Relaxed structures: P41212 MgAs4(100) on P-3m1 MgO2H2(0001)

1 cell of MgAs4(100) on 10 of MgO2H2(0001), with [010] along [1-100]; the film is strained by +0.1% and −1.6% in the plane and +0.5% along its normal. The learned potential PET-MAD placed the film on the substrate, for up to three pairs of terminations. DFT then relaxed up to 6 Å on each side of the interface, with the rest of the substrate held and the rest of the film rigid, and the same atoms of each slab alone.

The interface (72 As, 80 H, 58 Mg and 80 O atoms), relaxed in r2SCAN+rVV10:
290
Lattice="0 5.4035 0 -15.5987 0 0 0 0 57.6" pbc="T T F"
H -14.028 0.891 6.794
H -10.908 0.891 6.794
H -7.788 0.891 6.794
H -4.668 0.891 6.794
H -1.549 0.891 6.794
H -15.588 3.593 6.794
H -12.468 3.593 6.794
H -9.348 3.593 6.794
H -6.228 3.593 6.794
H -3.109 3.593 6.794
O -14.034 0.896 7.749
O -10.914 0.896 7.749
O -7.794 0.896 7.749
O -4.675 0.896 7.749
O -1.555 0.896 7.749
O -15.594 3.598 7.749
O -12.474 3.598 7.749
O -9.354 3.598 7.749
O -6.235 3.598 7.749
O -3.115 3.598 7.749
Mg -14.034 2.698 8.772
Mg -10.915 2.698 8.772
Mg -7.795 2.698 8.772
Mg -4.675 2.698 8.772
Mg -1.555 2.698 8.772
Mg -15.594 5.399 8.772
Mg -12.474 5.399 8.772
Mg -9.355 5.399 8.772
Mg -6.235 5.399 8.772
Mg -3.115 5.399 8.772
O -15.592 1.796 9.819
O -12.472 1.796 9.819
O -9.353 1.796 9.819
O -6.233 1.796 9.819
O -3.113 1.796 9.819
O -14.032 4.498 9.819
O -10.912 4.498 9.819
O -7.793 4.498 9.819
O -4.673 4.498 9.819
O -1.553 4.498 9.819
H -15.597 1.798 10.778
H -12.477 1.798 10.778
H -9.357 1.798 10.778
H -6.237 1.798 10.778
H -3.118 1.798 10.778
H -14.037 4.5 10.778
H -10.917 4.5 10.778
H -7.797 4.5 10.778
H -4.678 4.5 10.778
H -1.558 4.5 10.778
H -14.039 0.901 11.399
H -10.919 0.901 11.399
H -7.799 0.901 11.399
H -4.68 0.901 11.399
H -1.56 0.901 11.399
H -12.479 3.602 11.399
H -9.359 3.602 11.399
H -6.24 3.602 11.399
H -3.12 3.602 11.399
H 0 3.602 11.399
O -14.039 0.901 12.364
O -10.919 0.901 12.364
O -7.799 0.901 12.364
O -4.68 0.901 12.364
O -1.56 0.901 12.364
O -12.479 3.602 12.364
O -9.359 3.602 12.364
O -6.24 3.602 12.364
O -3.12 3.602 12.364
O 0 3.602 12.364
Mg -12.479 0 13.401
Mg -9.359 0 13.401
Mg -6.24 0 13.401
Mg -3.12 0 13.401
Mg 0 0 13.401
Mg -14.039 2.702 13.401
Mg -10.919 2.702 13.401
Mg -7.799 2.702 13.401
Mg -4.68 2.702 13.401
Mg -1.56 2.702 13.401
O -12.479 1.801 14.439
O -9.359 1.801 14.439
O -6.24 1.801 14.439
O -3.12 1.801 14.439
O 0 1.801 14.439
O -14.039 4.503 14.439
O -10.919 4.503 14.439
O -7.799 4.503 14.439
O -4.68 4.503 14.439
O -1.56 4.503 14.439
H -12.479 1.801 15.404
H -9.359 1.801 15.404
H -6.24 1.801 15.404
H -3.12 1.801 15.404
H 0 1.801 15.404
H -14.039 4.503 15.404
H -10.919 4.503 15.404
H -7.799 4.503 15.404
H -4.68 4.503 15.404
H -1.56 4.503 15.404
H -14.039 0.901 15.972
H -10.919 0.901 15.972
H -7.799 0.901 15.972
H -4.68 0.901 15.972
H -1.56 0.901 15.972
H -12.479 3.602 15.972
H -9.359 3.602 15.972
H -6.24 3.602 15.972
H -3.12 3.602 15.972
H 0 3.602 15.972
O -14.039 0.901 16.937
O -10.919 0.901 16.937
O -7.799 0.901 16.937
O -4.68 0.901 16.937
O -1.56 0.901 16.937
O -12.479 3.602 16.937
O -9.359 3.602 16.937
O -6.24 3.602 16.937
O -3.12 3.602 16.937
O 0 3.602 16.937
Mg -12.479 0 17.975
Mg -9.359 0 17.975
Mg -6.24 0 17.975
Mg -3.12 0 17.975
Mg 0 0 17.975
Mg -14.039 2.702 17.975
Mg -10.919 2.702 17.975
Mg -7.799 2.702 17.975
Mg -4.68 2.702 17.975
Mg -1.56 2.702 17.975
O -12.479 1.801 19.013
O -9.359 1.801 19.013
O -6.24 1.801 19.013
O -3.12 1.801 19.013
O 0 1.801 19.013
O -14.039 4.503 19.013
O -10.919 4.503 19.013
O -7.799 4.503 19.013
O -4.68 4.503 19.013
O -1.56 4.503 19.013
H -12.42 1.789 19.972
H -9.402 1.837 19.971
H -6.177 1.769 19.971
H -0.036 1.751 19.973
H -3.142 1.87 19.971
H -11.044 4.393 19.96
H -4.607 4.432 19.969
H -14.132 4.597 19.966
H -7.748 4.558 19.97
H -1.454 4.556 19.968
H -10.812 0.791 20.532
H -14.035 0.993 20.537
H -12.701 3.603 20.465
H -0.014 3.512 20.6
H -6.252 3.609 20.643
H -9.236 3.664 20.596
H -2.956 3.68 20.643
H -4.617 0.817 20.651
H -7.816 0.931 20.725
H -1.653 0.933 20.652
O -12.503 3.625 21.405
O -14.045 0.917 21.494
O -10.854 0.918 21.485
O -4.673 0.896 21.607
O -1.579 0.906 21.609
O -9.295 3.606 21.556
O -6.241 3.608 21.605
O -3.104 3.62 21.591
O -0.02 3.597 21.556
O -7.787 0.893 21.686
Mg -10.988 2.738 22.39
Mg -12.492 0.004 22.52
Mg -14.038 2.7 22.597
Mg -7.791 2.749 22.598
Mg -4.622 2.705 22.576
Mg -15.586 5.401 22.611
Mg -9.401 5.401 22.622
Mg -1.533 2.698 22.694
Mg -6.17 5.39 22.651
Mg -3.085 5.393 22.722
O -12.391 1.806 23.502
O -14.003 4.5 23.549
O -10.915 4.455 23.463
O -15.558 1.784 23.641
O -6.334 1.768 23.737
O -3.156 1.806 23.684
O -4.693 4.449 23.675
O -1.526 4.499 23.685
O -9.228 1.775 23.817
O -7.775 4.669 23.866
H -9.854 2.158 24.447
H -11.106 4.321 24.404
H -12.458 1.816 24.462
H -5.913 2.167 24.513
H -13.961 4.574 24.507
H -15.468 1.74 24.596
H -3.123 1.861 24.641
H -7.596 4.084 24.642
H -4.733 4.407 24.636
H -1.45 4.514 24.642
Mg -7.849 0.983 25.116
As -11.699 3.914 26.47
As -6.735 2.915 26.617
As -13.328 0.505 26.663
As -9.709 5.17 27.204
Mg -5.265 1.311 28.216
As -12.412 2.251 28.183
As -8.21 3.588 28.426
As -14.811 5.073 28.394
As -3.165 4.975 28.566
As -10.791 0.762 29.138
As -0.354 1.75 29.097
As -7.195 0.13 29.518
As -4.346 3.267 29.836
Mg -12.897 4.512 30.143
As -1.921 0.423 30.475
Mg -8.944 1.791 30.656
As -14.86 2.834 31.036
As -5.846 4.578 31.272
As -10.907 3.38 31.529
As -3.09 2.245 31.636
As -13.583 1.048 31.999
As -7.018 2.694 32.19
As -9.683 5.162 32.594
Mg -1.152 3.869 32.701
Mg -5.055 1.168 33.284
As -12.129 2.46 33.399
As -14.819 5.4 33.806
As -8.234 3.757 34.003
As -3.099 4.951 34.234
As -10.911 0.663 34.472
As -0.431 1.869 34.713
As -6.995 0.219 34.907
As -4.336 3.161 35.306
Mg -12.861 4.455 35.421
Mg -8.961 1.749 36
As -1.887 0.458 36.116
As -14.794 2.92 36.519
As -5.78 4.564 36.723
As -10.913 3.368 36.948
As -3.108 2.256 37.187
As -13.583 1.048 37.429
As -7.018 2.694 37.62
As -9.683 5.162 38.024
Mg -1.152 3.869 38.131
Mg -5.055 1.168 38.714
As -12.129 2.46 38.829
As -14.819 5.4 39.236
As -8.234 3.757 39.433
As -3.099 4.951 39.663
As -10.911 0.663 39.902
As -0.431 1.869 40.143
As -6.995 0.219 40.337
As -4.336 3.161 40.736
Mg -12.861 4.455 40.85
Mg -8.961 1.749 41.429
As -1.887 0.458 41.546
As -14.794 2.92 41.949
As -5.78 4.564 42.153
As -10.913 3.368 42.378
As -3.108 2.256 42.617
As -13.583 1.048 42.859
As -7.018 2.694 43.05
As -9.683 5.162 43.454
Mg -1.152 3.869 43.561
Mg -5.055 1.168 44.144
As -12.129 2.46 44.258
As -14.819 5.4 44.666
As -8.234 3.757 44.862
As -3.099 4.951 45.093
As -10.881 0.691 45.333
As -0.43 1.887 45.479
As -7.001 0.203 45.79
As -4.3 3.166 46.22
Mg -12.846 4.504 46.208
Mg -8.892 1.74 46.849
As -1.898 0.556 46.928
As -14.696 2.889 47.211
As -5.709 4.644 47.601
As -10.952 3.297 47.895
As -3.121 2.263 48.134
As -13.845 0.893 48.299
As -6.822 2.657 48.456
Mg -1.039 3.97 48.59
As -9.818 5.274 48.85
As -8.78 3.183 49.585
As -12.302 2.249 49.665
As -15.374 0.301 50.122
Mg -13.189 4.547 50.666
As -10.977 0.598 50.87

The strained slab of P41212 MgAs4(100) alone (72 As and 18 Mg atoms), relaxed in r2SCAN+rVV10:
90
Lattice="0 5.4035 0 -15.5987 0 0 0 0 38.4" pbc="T T F"
As -10.813 3.255 6.709
Mg -8.598 1.784 6.935
As -6.463 3.061 7.467
As -9.513 4.912 7.941
As -13.035 0.474 8.003
As -11.985 2.549 8.711
Mg -5.186 1.296 8.994
As -15.01 5.328 9.104
As -7.942 3.609 9.329
As -3.1 5 9.473
As -10.878 0.558 9.701
As -0.49 1.913 10.011
As -7.114 0.209 10.403
As -4.311 3.277 10.686
Mg -12.942 4.453 10.794
As -1.929 0.479 11.402
Mg -8.977 1.788 11.418
As -14.82 2.898 11.833
As -5.801 4.586 12.138
As -10.936 3.386 12.276
As -3.108 2.287 12.533
As -13.583 1.047 12.77
As -7.018 2.692 12.961
As -9.682 5.161 13.365
Mg -1.152 3.867 13.472
Mg -5.055 1.167 14.055
As -12.129 2.458 14.169
As -14.819 5.399 14.576
As -8.234 3.755 14.773
As -3.099 4.949 15.004
As -10.91 0.661 15.242
As -0.43 1.867 15.484
As -6.995 0.218 15.678
As -4.335 3.159 16.077
Mg -12.861 4.454 16.191
Mg -8.96 1.747 16.77
As -1.887 0.457 16.886
As -14.793 2.919 17.29
As -5.78 4.563 17.494
As -10.913 3.366 17.719
As -3.107 2.254 17.958
As -13.583 1.047 18.2
As -7.018 2.692 18.391
As -9.682 5.161 18.795
Mg -1.152 3.867 18.902
Mg -5.055 1.167 19.485
As -12.129 2.458 19.599
As -14.819 5.399 20.006
As -8.234 3.755 20.203
As -3.099 4.949 20.434
As -10.91 0.661 20.672
As -0.43 1.867 20.914
As -6.995 0.218 21.108
As -4.335 3.159 21.507
Mg -12.861 4.454 21.621
Mg -8.96 1.747 22.2
As -1.887 0.457 22.316
As -14.793 2.919 22.72
As -5.78 4.563 22.924
As -10.913 3.366 23.148
As -3.107 2.254 23.387
As -13.583 1.047 23.629
As -7.018 2.692 23.821
As -9.682 5.161 24.225
Mg -1.152 3.867 24.332
Mg -5.055 1.167 24.915
As -12.129 2.458 25.029
As -14.819 5.399 25.436
As -8.234 3.755 25.633
As -3.099 4.949 25.864
As -10.88 0.689 26.104
As -0.429 1.885 26.25
As -7 0.201 26.561
As -4.299 3.164 26.991
Mg -12.845 4.502 26.978
Mg -8.892 1.739 27.619
As -1.898 0.554 27.698
As -14.695 2.888 27.981
As -5.708 4.642 28.372
As -10.951 3.295 28.665
As -3.121 2.261 28.905
As -13.845 0.892 29.07
As -6.822 2.655 29.227
Mg -1.039 3.968 29.361
As -9.817 5.273 29.621
As -12.302 2.248 30.436
As -8.78 3.182 30.356
As -15.374 0.299 30.892
Mg -13.188 4.546 31.436
As -10.976 0.596 31.64

The interface (72 As, 80 H, 58 Mg and 80 O atoms), relaxed in r2SCAN+rVV10:
290
Lattice="0 5.4035 0 -15.5987 0 0 0 0 60.48" pbc="T T F"
H -14.028 0.891 7.799
H -10.908 0.891 7.799
H -7.788 0.891 7.799
H -4.668 0.891 7.799
H -1.549 0.891 7.799
H -15.588 3.593 7.799
H -12.468 3.593 7.799
H -9.348 3.593 7.799
H -6.228 3.593 7.799
H -3.109 3.593 7.799
O -14.034 0.896 8.754
O -10.914 0.896 8.754
O -7.794 0.896 8.754
O -4.675 0.896 8.754
O -1.555 0.896 8.754
O -15.594 3.598 8.754
O -12.474 3.598 8.754
O -9.354 3.598 8.754
O -6.235 3.598 8.754
O -3.115 3.598 8.754
Mg -14.034 2.698 9.778
Mg -10.915 2.698 9.778
Mg -7.795 2.698 9.778
Mg -4.675 2.698 9.778
Mg -1.555 2.698 9.778
Mg -15.594 5.399 9.778
Mg -12.474 5.399 9.778
Mg -9.355 5.399 9.778
Mg -6.235 5.399 9.778
Mg -3.115 5.399 9.778
O -15.592 1.796 10.824
O -12.472 1.796 10.824
O -9.353 1.796 10.824
O -6.233 1.796 10.824
O -3.113 1.796 10.824
O -14.032 4.498 10.824
O -10.912 4.498 10.824
O -7.793 4.498 10.824
O -4.673 4.498 10.824
O -1.553 4.498 10.824
H -15.597 1.798 11.783
H -12.477 1.798 11.783
H -9.357 1.798 11.783
H -6.237 1.798 11.783
H -3.118 1.798 11.783
H -14.037 4.5 11.783
H -10.917 4.5 11.783
H -7.797 4.5 11.783
H -4.678 4.5 11.783
H -1.558 4.5 11.783
H -14.039 0.901 12.404
H -10.919 0.901 12.404
H -7.799 0.901 12.404
H -4.68 0.901 12.404
H -1.56 0.901 12.404
H -12.479 3.602 12.404
H -9.359 3.602 12.404
H -6.24 3.602 12.404
H -3.12 3.602 12.404
H 0 3.602 12.404
O -14.039 0.901 13.369
O -10.919 0.901 13.369
O -7.799 0.901 13.369
O -4.68 0.901 13.369
O -1.56 0.901 13.369
O -12.479 3.602 13.369
O -9.359 3.602 13.369
O -6.24 3.602 13.369
O -3.12 3.602 13.369
O 0 3.602 13.369
Mg -12.479 0 14.407
Mg -9.359 0 14.407
Mg -6.24 0 14.407
Mg -3.12 0 14.407
Mg 0 0 14.407
Mg -14.039 2.702 14.407
Mg -10.919 2.702 14.407
Mg -7.799 2.702 14.407
Mg -4.68 2.702 14.407
Mg -1.56 2.702 14.407
O -12.479 1.801 15.444
O -9.359 1.801 15.444
O -6.24 1.801 15.444
O -3.12 1.801 15.444
O 0 1.801 15.444
O -14.039 4.503 15.444
O -10.919 4.503 15.444
O -7.799 4.503 15.444
O -4.68 4.503 15.444
O -1.56 4.503 15.444
H -12.479 1.801 16.409
H -9.359 1.801 16.409
H -6.24 1.801 16.409
H -3.12 1.801 16.409
H 0 1.801 16.409
H -14.039 4.503 16.409
H -10.919 4.503 16.409
H -7.799 4.503 16.409
H -4.68 4.503 16.409
H -1.56 4.503 16.409
H -14.039 0.901 16.978
H -10.919 0.901 16.978
H -7.799 0.901 16.978
H -4.68 0.901 16.978
H -1.56 0.901 16.978
H -12.479 3.602 16.978
H -9.359 3.602 16.978
H -6.24 3.602 16.978
H -3.12 3.602 16.978
H 0 3.602 16.978
O -14.039 0.901 17.942
O -10.919 0.901 17.942
O -7.799 0.901 17.942
O -4.68 0.901 17.942
O -1.56 0.901 17.942
O -12.479 3.602 17.942
O -9.359 3.602 17.942
O -6.24 3.602 17.942
O -3.12 3.602 17.942
O 0 3.602 17.942
Mg -12.479 0 18.98
Mg -9.359 0 18.98
Mg -6.24 0 18.98
Mg -3.12 0 18.98
Mg 0 0 18.98
Mg -14.039 2.702 18.98
Mg -10.919 2.702 18.98
Mg -7.799 2.702 18.98
Mg -4.68 2.702 18.98
Mg -1.56 2.702 18.98
O -12.479 1.801 20.018
O -9.359 1.801 20.018
O -6.24 1.801 20.018
O -3.12 1.801 20.018
O 0 1.801 20.018
O -14.039 4.503 20.018
O -10.919 4.503 20.018
O -7.799 4.503 20.018
O -4.68 4.503 20.018
O -1.56 4.503 20.018
H -9.411 1.728 20.975
H -3.038 1.713 20.972
H -15.54 1.883 20.974
H -12.57 1.851 20.974
H -6.264 1.853 20.977
H -14.026 4.489 20.979
H -10.913 4.541 20.978
H -7.84 4.461 20.977
H -4.611 4.514 20.976
H -1.589 4.51 20.979
H -11.101 0.947 21.537
H -7.729 0.843 21.553
H -14.077 0.861 21.647
H -4.732 0.912 21.597
H -1.376 0.904 21.58
H -3.129 3.514 21.601
H -12.465 3.635 21.625
H -9.377 3.555 21.551
H -0.011 3.667 21.645
H -6.184 3.661 21.683
O -10.966 0.916 22.487
O -7.766 0.877 22.514
O -1.527 0.904 22.528
O -9.341 3.624 22.51
O -14.052 0.902 22.605
O -4.684 0.882 22.558
O -12.488 3.611 22.585
O -6.218 3.6 22.643
O -3.134 3.602 22.558
O -0.005 3.609 22.603
Mg -9.417 0.026 23.455
Mg -3.06 0.005 23.511
Mg -6.228 0.039 23.585
Mg -10.937 2.699 23.617
Mg -7.849 2.692 23.551
Mg -4.62 2.668 23.616
Mg -1.545 2.687 23.646
Mg -12.486 0.003 23.651
Mg -14.043 2.7 23.669
Mg -15.597 5.4 23.688
O -9.364 1.754 24.485
O -3.118 1.727 24.569
O -10.85 4.514 24.595
O -1.625 4.493 24.642
O -12.466 1.8 24.652
O -0.013 1.798 24.678
O -6.263 1.879 24.696
O -14.032 4.498 24.683
O -4.81 4.441 24.801
O -7.637 4.468 24.792
H -6.623 1.438 25.489
H -9.245 1.695 25.452
H -3.117 1.73 25.54
H -4.245 4.748 25.523
H -8.168 4.867 25.497
H -12.429 1.806 25.609
H -0.07 1.819 25.635
H -14.032 4.498 25.641
H -1.645 4.536 25.603
H -10.803 4.576 25.551
Mg -6.217 3.534 26.12
As -8.141 1.953 27.358
As -3.962 2.509 27.554
As -6.676 0.24 28.087
As -2.488 4.187 28.498
Mg -9.561 2.809 29.332
As -5.038 1.526 29.45
As -1.09 2.786 29.957
As -7.609 4.439 29.973
As -11.712 4.064 30.245
As -3.664 5.173 30.412
As -8.87 0.812 30.948
As -15.551 4.558 30.89
As -12.853 2.152 31.288
Mg -5.627 3.5 31.469
Mg -1.819 0.833 32.073
As -10.44 4.814 32.187
As -7.621 1.961 32.648
As -14.259 3.567 32.729
As -3.759 2.391 33.022
As -11.6 1.296 33.205
As -6.428 0.06 33.499
As -15.461 1.705 33.691
As -2.527 4.174 34.095
Mg -9.595 2.88 34.202
Mg -13.498 0.18 34.785
As -4.973 1.471 34.899
As -7.663 4.412 35.306
As -1.079 2.768 35.503
As -11.542 3.962 35.734
As -3.755 5.078 35.972
As -8.874 0.88 36.214
As -15.438 4.634 36.408
As -12.779 2.172 36.807
Mg -5.706 3.467 36.921
Mg -1.805 0.76 37.5
As -10.33 4.873 37.616
As -7.638 1.932 38.019
As -14.223 3.575 38.223
As -3.757 2.379 38.448
As -11.551 1.267 38.687
As -6.428 0.06 38.929
As -15.461 1.705 39.121
As -2.527 4.174 39.525
Mg -9.595 2.88 39.632
Mg -13.498 0.18 40.215
As -4.973 1.471 40.329
As -7.663 4.412 40.736
As -1.079 2.768 40.933
As -11.542 3.962 41.164
As -3.755 5.078 41.402
As -8.874 0.88 41.643
As -15.438 4.634 41.838
As -12.779 2.172 42.237
Mg -5.706 3.467 42.351
Mg -1.805 0.76 42.93
As -10.33 4.873 43.046
As -7.638 1.932 43.449
As -14.223 3.575 43.653
As -3.757 2.379 43.878
As -11.551 1.267 44.117
As -6.428 0.06 44.359
As -15.461 1.705 44.551
As -2.527 4.174 44.955
Mg -9.595 2.88 45.061
Mg -13.498 0.18 45.645
As -4.973 1.471 45.759
As -7.663 4.412 46.166
As -1.079 2.768 46.363
As -11.542 3.962 46.594
As -3.753 5.092 46.816
As -8.876 0.888 47.072
As -15.48 4.667 47.203
As -12.714 2.1 47.631
Mg -5.689 3.532 47.815
Mg -1.873 0.787 48.379
As -10.289 4.837 48.498
As -7.609 1.872 48.87
As -14.216 3.527 48.903
As -3.777 2.421 49.357
As -11.481 1.279 49.555
As -6.419 0.058 49.686
As -15.476 1.76 49.875
As -2.528 4.227 50.361
Mg -13.629 0.078 50.645
As -5.068 1.421 51.174
As -0.819 3.021 51.72
As -3.802 5.039 52.259
Mg -1.414 0.642 52.678
As -14.907 4.549 52.757

The strained slab of P41212 MgAs4(100) alone (72 As and 18 Mg atoms), relaxed in r2SCAN+rVV10:
90
Lattice="0 5.4035 0 -15.5987 0 0 0 0 40.32" pbc="T T F"
As -8.164 1.831 7.25
Mg -6.078 3.36 7.357
As -3.674 2.377 7.835
As -6.659 0.326 8.335
As -2.445 4.252 8.863
Mg -9.47 2.823 9.335
As -4.964 1.552 9.693
As -7.618 4.492 10.193
As -1.192 2.968 10.54
As -11.652 4.025 10.464
As -3.714 5.147 10.745
As -8.888 0.867 11.146
As -15.3 4.63 11.088
As -12.797 2.144 11.549
Mg -5.65 3.502 11.712
Mg -1.816 0.787 12.316
As -10.392 4.81 12.396
As -7.614 1.964 12.868
As -14.177 3.558 13.006
As -3.745 2.401 13.254
As -11.554 1.265 13.454
As -6.411 0.062 13.729
As -15.445 1.708 13.921
As -2.51 4.176 14.325
Mg -9.579 2.882 14.432
Mg -13.482 0.182 15.015
As -4.957 1.474 15.129
As -7.647 4.414 15.536
As -1.062 2.77 15.733
As -11.526 3.965 15.964
As -3.739 5.08 16.202
As -8.858 0.883 16.444
As -15.422 4.637 16.638
As -12.762 2.175 17.037
Mg -5.689 3.469 17.151
Mg -1.789 0.763 17.73
As -10.314 4.876 17.846
As -7.622 1.934 18.249
As -14.207 3.578 18.453
As -3.741 2.382 18.678
As -11.534 1.27 18.917
As -6.411 0.062 19.159
As -15.445 1.708 19.351
As -2.51 4.176 19.755
Mg -9.579 2.882 19.861
Mg -13.482 0.182 20.445
As -4.957 1.474 20.559
As -7.647 4.414 20.966
As -1.062 2.77 21.163
As -11.526 3.965 21.394
As -3.739 5.08 21.632
As -8.858 0.883 21.873
As -15.422 4.637 22.068
As -12.762 2.175 22.467
Mg -5.689 3.469 22.581
Mg -1.789 0.763 23.16
As -10.314 4.876 23.276
As -7.622 1.934 23.679
As -14.207 3.578 23.883
As -3.741 2.382 24.108
As -11.534 1.27 24.347
As -6.411 0.062 24.589
As -15.445 1.708 24.78
As -2.51 4.176 25.185
Mg -9.579 2.882 25.291
Mg -13.482 0.182 25.875
As -4.957 1.474 25.989
As -7.647 4.414 26.396
As -1.062 2.77 26.593
As -11.526 3.965 26.824
As -3.737 5.094 27.046
As -8.859 0.891 27.302
As -15.463 4.67 27.433
As -12.697 2.102 27.861
Mg -5.673 3.534 28.045
Mg -1.856 0.789 28.609
As -10.273 4.839 28.728
As -7.593 1.875 29.1
As -14.199 3.529 29.133
As -3.761 2.423 29.587
As -11.465 1.281 29.784
As -6.403 0.06 29.916
As -15.46 1.763 30.105
As -2.512 4.229 30.591
Mg -13.613 0.08 30.875
As -5.051 1.424 31.404
As -0.802 3.023 31.95
As -3.786 5.042 32.489
Mg -1.397 0.644 32.908
As -14.891 4.551 32.987
